Relaxed surfaces of TaPt5Al (P4/mmm)

Miller indices refer to the conventional cell with roughly a = 4.0 Å, c = 7.0 Å. A slab's termination, or an adsorbate's site, needn't be the most stable one. Unless it was free, the lattice is the bulk crystal's, which may come from another functional.

A (001) slab (4 Al, 20 Pt and 4 Ta atoms), relaxed in r2SCAN:
28
Lattice="5.6586 0 0 0 5.6586 0 0 0 28.736" pbc="T T F"
Al 2.829 0 7.684
Pt 1.374 1.456 9
Pt 4.285 1.456 9
Pt 1.374 4.203 9
Pt 4.285 4.203 9
Ta 0 0 10.869
Pt 2.829 0 10.882
Pt 0 2.829 10.926
Ta 2.829 2.829 10.869
Pt 1.419 1.411 12.834
Pt 4.24 1.411 12.834
Pt 1.419 4.248 12.834
Pt 4.24 4.248 12.834
Al 2.829 0 14.379
Al 0 2.829 14.357
Pt 1.411 1.419 15.902
Pt 4.248 1.419 15.902
Pt 1.411 4.24 15.902
Pt 4.248 4.24 15.902
Pt 2.829 0 17.81
Ta 0 0 17.867
Pt 0 2.829 17.854
Ta 2.829 2.829 17.867
Pt 1.456 1.374 19.736
Pt 4.203 1.374 19.736
Pt 1.456 4.285 19.736
Pt 4.203 4.285 19.736
Al 0 2.829 21.052

A (001) slab (2 Al, 10 Pt and 2 Ta atoms), relaxed in r2SCAN with the first 7 atoms held:
14
Lattice="4.0013 0 0 0 4.0013 0 0 0 27.2015" pbc="T T F"
Ta 0 0 10.909
Pt 2.001 2.001 10.909
Pt 2.001 0 12.834
Pt 0 2.001 12.834
Al 2.001 2.001 14.368
Pt 2.001 0 15.903
Pt 0 2.001 15.903
Al 2.001 2.001 7.519
Pt 2.001 0 8.96
Pt 0 2.001 8.96
Ta 0 0 17.844
Pt 2.001 2.001 17.856
Pt 2.001 0 19.657
Pt 0 2.001 19.657

A (112) slab (5 Al, 25 Pt and 5 Ta atoms), relaxed in r2SCAN:
35
Lattice="5.6586 0 0 0 8.9375 0 0 0 23.907" pbc="T T F"
Al 0 0.853 7.511
Pt 1.438 3.045 7.469
Pt 4.221 3.045 7.469
Pt 2.829 5.315 7.546
Pt 1.383 7.673 7.709
Pt 4.275 7.673 7.709
Ta 0 5.388 7.809
Pt 1.415 1.169 9.602
Pt 4.244 1.169 9.602
Ta 2.829 3.559 9.684
Al 2.829 8.041 9.691
Pt 0 3.53 9.804
Pt 1.433 5.935 9.959
Pt 4.226 5.935 9.959
Pt 1.423 8.339 11.788
Pt 4.235 8.339 11.788
Ta 0 1.772 11.953
Pt 2.829 1.772 11.953
Al 0 6.241 11.953
Pt 1.423 4.143 12.119
Pt 4.235 4.143 12.119
Pt 1.433 6.547 13.948
Pt 4.226 6.547 13.948
Pt 0 0.014 14.103
Al 2.829 4.44 14.216
Ta 2.829 8.923 14.223
Pt 1.415 2.376 14.305
Pt 4.244 2.376 14.305
Ta 0 7.094 16.098
Pt 1.383 4.809 16.198
Pt 4.275 4.809 16.198
Pt 1.438 0.499 16.438
Pt 4.221 0.499 16.438
Al 0 2.691 16.396
Pt 2.829 7.166 16.361

A (113) slab (12 Al, 60 Pt and 12 Ta atoms), relaxed in r2SCAN:
84
Lattice="5.6586 0 0 0 21.9001 0 0 0 25.625" pbc="T T F"
Al 0 0.27 7.638
Pt 1.472 2.227 7.763
Pt 4.187 2.227 7.763
Pt 1.429 13.142 7.844
Pt 4.23 13.142 7.844
Pt 2.829 4.417 8.349
Pt 0 15.313 8.295
Ta 0 4.409 8.602
Ta 2.829 15.326 8.631
Pt 1.444 17.561 8.926
Pt 4.215 17.561 8.926
Pt 1.379 6.656 8.959
Pt 4.28 6.656 8.959
Al 0 8.753 9.126
Al 2.829 19.641 9.097
Pt 1.434 10.833 9.55
Pt 4.225 10.833 9.55
Pt 1.45 21.731 9.519
Pt 4.208 21.731 9.519
Ta 0 13.133 10.044
Ta 2.829 2.218 10.061
Pt 0 2.124 10.158
Pt 2.829 13.059 10.175
Pt 1.429 4.466 10.81
Pt 4.229 4.466 10.81
Pt 1.39 15.414 10.822
Pt 4.269 15.414 10.822
Al 2.829 6.587 10.966
Al 0 17.537 10.958
Pt 1.409 8.631 11.263
Pt 4.25 8.631 11.263
Pt 1.419 19.59 11.273
Pt 4.239 19.59 11.273
Pt 0 10.903 11.943
Ta 2.829 10.907 11.941
Pt 2.829 21.882 11.929
Ta 0 21.873 11.961
Pt 1.418 2.268 12.557
Pt 4.241 2.268 12.557
Pt 1.409 13.212 12.562
Pt 4.25 13.212 12.562
Al 0 4.37 12.816
Al 2.829 15.306 12.809
Pt 1.421 6.464 13.063
Pt 4.238 6.464 13.063
Pt 1.411 17.408 13.068
Pt 4.247 17.408 13.068
Ta 0 8.768 13.684
Pt 2.829 8.773 13.682
Pt 0 19.694 13.696
Ta 2.829 19.702 13.664
Pt 1.41 0.086 14.352
Pt 4.249 0.086 14.352
Pt 1.42 11.045 14.362
Pt 4.238 11.045 14.362
Al 2.829 2.139 14.667
Al 0 13.089 14.659
Pt 1.439 4.262 14.803
Pt 4.219 4.262 14.803
Pt 1.4 15.209 14.815
Pt 4.259 15.209 14.815
Pt 0 6.617 15.45
Pt 2.829 17.552 15.467
Ta 2.829 6.543 15.581
Ta 0 17.458 15.564
Pt 1.396 8.842 16.075
Pt 4.263 8.842 16.075
Pt 1.379 19.844 16.106
Pt 4.28 19.844 16.106
Al 0 0.035 16.528
Al 2.829 10.923 16.499
Pt 1.385 2.115 16.699
Pt 4.273 2.115 16.699
Pt 1.451 13.019 16.666
Pt 4.208 13.019 16.666
Ta 0 4.35 16.994
Ta 2.829 15.267 17.023
Pt 2.829 4.363 17.33
Pt 0 15.259 17.276
Pt 1.401 6.533 17.781
Pt 4.258 6.533 17.781
Pt 1.358 17.449 17.862
Pt 4.301 17.449 17.862
Al 2.829 19.406 17.987

A (111) slab (8 Al, 40 Pt and 8 Ta atoms), relaxed in r2SCAN:
56
Lattice="5.6586 0 0 0 14.9484 0 0 0 25.3751" pbc="T T F"
Al 0 1.942 7.724
Pt 1.414 -0.001 8.076
Pt 4.244 -0.001 8.076
Pt 1.474 7.69 8.401
Pt 4.184 7.69 8.401
Pt 2.829 12.688 8.686
Pt 0 5.436 8.763
Ta 0 12.834 8.888
Ta 2.829 5.53 9.051
Pt 1.454 10.473 9.212
Pt 4.204 10.473 9.212
Pt 1.439 3.179 9.262
Pt 4.219 3.179 9.262
Al 2.829 1.103 9.845
Al 0 8.64 10.15
Pt 1.438 14.058 10.756
Pt 4.221 14.058 10.756
Pt 1.393 6.642 10.972
Pt 4.265 6.642 10.972
Ta 2.829 11.682 11.194
Ta 0 4.285 11.288
Pt 0 11.702 11.274
Pt 2.829 4.294 11.447
Pt 1.429 1.946 11.848
Pt 4.23 1.946 11.848
Pt 1.419 9.469 12.039
Pt 4.239 9.469 12.039
Al 0 14.921 12.568
Al 2.829 7.478 12.807
Pt 1.41 12.931 13.336
Pt 4.249 12.931 13.336
Pt 1.4 5.505 13.528
Pt 4.258 5.505 13.528
Pt 0 3.157 13.928
Ta 2.829 3.166 14.087
Pt 2.829 10.698 14.101
Ta 0 10.717 14.181
Pt 1.436 0.809 14.403
Pt 4.223 0.809 14.403
Pt 1.392 8.342 14.619
Pt 4.267 8.342 14.619
Al 2.829 13.76 15.225
Al 0 6.348 15.53
Pt 1.39 4.273 16.113
Pt 4.269 4.273 16.113
Pt 1.375 11.927 16.163
Pt 4.283 11.927 16.163
Ta 0 1.921 16.324
Ta 2.829 9.566 16.487
Pt 2.829 2.015 16.613
Pt 0 9.712 16.689
Pt 1.355 14.71 16.975
Pt 4.304 14.71 16.975
Pt 1.415 7.452 17.299
Pt 4.244 7.452 17.299
Al 2.829 5.509 17.651
